Relaxed surfaces of W7Mo (R-3m)

Miller indices refer to the conventional cell with roughly a = 9.0 Å, c = 11.0 Å. A slab's termination, or an adsorbate's site, needn't be the most stable one. Unless it was free, the lattice is the bulk crystal's, which may come from another functional.

A (01-15) slab (10 Mo and 70 W atoms), relaxed in r2SCAN:
80
Lattice="8.9563 0 0 4.4782 13.4346 0 0 0 24.7691" pbc="T T F"
W 4.477 1.994 7.614
Mo 8.955 1.971 7.572
W 6.69 8.711 7.599
W 11.219 8.711 7.599
W 2.236 3.415 8.049
W 6.721 3.415 8.049
W 4.478 10.143 8.048
W 8.956 10.117 8.051
W 4.478 4.9 8.545
W 8.956 4.891 8.54
W 6.719 11.62 8.53
W 11.192 11.62 8.53
W 2.233 6.363 8.976
W 6.723 6.363 8.976
W 4.478 13.084 8.98
Mo 8.956 13.073 8.977
W 2.244 1.106 9.397
W 6.713 1.106 9.398
W 4.478 7.819 9.39
Mo 8.956 7.827 9.393
W 4.478 2.615 10.018
W 8.956 2.61 9.993
W 6.713 9.335 10.01
W 11.199 9.335 10.01
W 2.236 4.096 10.536
W 6.72 4.096 10.536
W 4.478 10.819 10.539
W 8.956 10.813 10.531
Mo 4.478 5.587 11.058
W 8.956 5.586 11.059
W 6.719 12.308 11.059
W 11.194 12.308 11.059
Mo 4.478 0.361 11.563
W 8.956 0.366 11.565
W 6.715 7.079 11.562
W 11.197 7.079 11.562
W 2.24 1.863 12.09
W 6.717 1.863 12.09
W 4.478 8.582 12.09
W 8.957 8.585 12.096
W 4.478 3.36 12.679
W 8.956 3.357 12.673
W 6.717 10.079 12.679
W 11.195 10.079 12.679
W 2.241 4.863 13.207
W 6.715 4.863 13.207
Mo 4.478 11.582 13.206
W 8.956 11.576 13.204
Mo 4.478 6.355 13.711
W 8.956 6.356 13.71
W 6.716 13.069 13.71
W 11.197 13.069 13.71
W 4.478 1.123 14.23
W 8.956 1.129 14.238
W 6.72 7.846 14.233
W 11.192 7.846 14.233
W 2.243 2.607 14.759
W 6.714 2.607 14.759
W 4.478 9.327 14.751
W 8.957 9.332 14.776
W 4.478 4.123 15.379
Mo 8.956 4.115 15.376
W 6.713 10.836 15.372
W 11.199 10.836 15.371
W 2.233 5.579 15.793
W 6.723 5.579 15.793
Mo 4.478 12.303 15.792
W 8.956 12.292 15.789
W 2.237 0.322 16.239
W 6.721 0.322 16.239
W 4.479 7.042 16.224
W 8.957 7.051 16.229
W 4.478 1.799 16.721
W 8.957 1.825 16.718
W 6.721 8.527 16.72
W 11.192 8.527 16.72
W 2.266 3.231 17.17
W 6.693 3.231 17.17
W 4.479 9.948 17.155
Mo 8.957 9.971 17.197

A (13-41) slab (10 Mo and 70 W atoms), relaxed in r2SCAN:
80
Lattice="8.9565 0 0 -4.4786 13.4346 0 0 0 24.771" pbc="T T F"
W 3.336 1.359 7.603
W 7.855 1.365 7.602
W 1.111 8.089 7.61
Mo 5.601 8.105 7.571
W 3.364 6.675 8.046
W -3.357 13.367 8.046
W -1.126 6.662 8.052
W 1.117 13.38 8.054
W 1.123 5.177 8.537
W 5.593 5.184 8.539
W -1.121 11.89 8.539
W 3.358 11.892 8.532
W -1.123 3.715 8.977
Mo 3.362 3.715 8.975
W -3.362 10.425 8.98
W 1.121 10.435 8.98
Mo 5.599 2.247 9.385
W 1.12 2.254 9.387
W -1.116 8.973 9.402
W 3.355 8.971 9.406
W 3.355 0.742 10.013
W 7.839 0.741 10.012
W 1.118 7.461 10.017
W 5.598 7.466 9.995
W -1.122 5.98 10.537
W 3.361 5.983 10.531
W -3.359 12.691 10.54
W 1.119 12.695 10.537
W 1.121 4.488 11.058
W 5.597 4.489 11.056
Mo -1.12 11.204 11.061
W 3.358 11.204 11.065
W 3.358 2.997 11.559
W 7.837 2.995 11.562
Mo 1.118 9.715 11.568
W 5.599 9.712 11.567
W 1.119 1.495 12.091
W 5.598 1.495 12.088
W -1.119 8.213 12.091
W 3.358 8.21 12.1
W 1.118 6.715 12.68
W 5.598 6.718 12.671
W -1.12 13.433 12.68
W 3.358 13.432 12.683
Mo -1.118 5.212 13.203
W 3.357 5.216 13.204
W -3.358 11.93 13.212
W 1.119 11.932 13.209
Mo 1.12 3.723 13.71
W 5.598 3.724 13.706
W -1.121 10.439 13.713
W 3.36 10.438 13.715
W 3.358 2.236 14.231
W 7.837 2.233 14.234
W 1.122 8.947 14.234
W 5.595 8.944 14.24
W 1.123 0.75 14.758
W 5.595 0.752 14.759
W -1.118 7.466 14.754
W 3.358 7.461 14.776
W 1.116 5.954 15.369
W 5.601 5.956 15.365
W -1.12 12.673 15.384
Mo 3.357 12.68 15.386
W -1.122 4.492 15.791
W 3.361 4.502 15.791
Mo -3.362 11.212 15.796
W 1.123 11.212 15.794
W 1.121 3.037 16.232
W 5.598 3.036 16.239
W 3.363 9.743 16.232
W -1.123 9.75 16.234
W 7.839 1.548 16.716
W 3.357 1.56 16.724
W 1.125 8.266 16.719
W 5.592 8.252 16.725
W 1.142 0.134 17.168
W 5.579 0.128 17.169
W -1.112 6.838 17.161
Mo 3.356 6.823 17.2
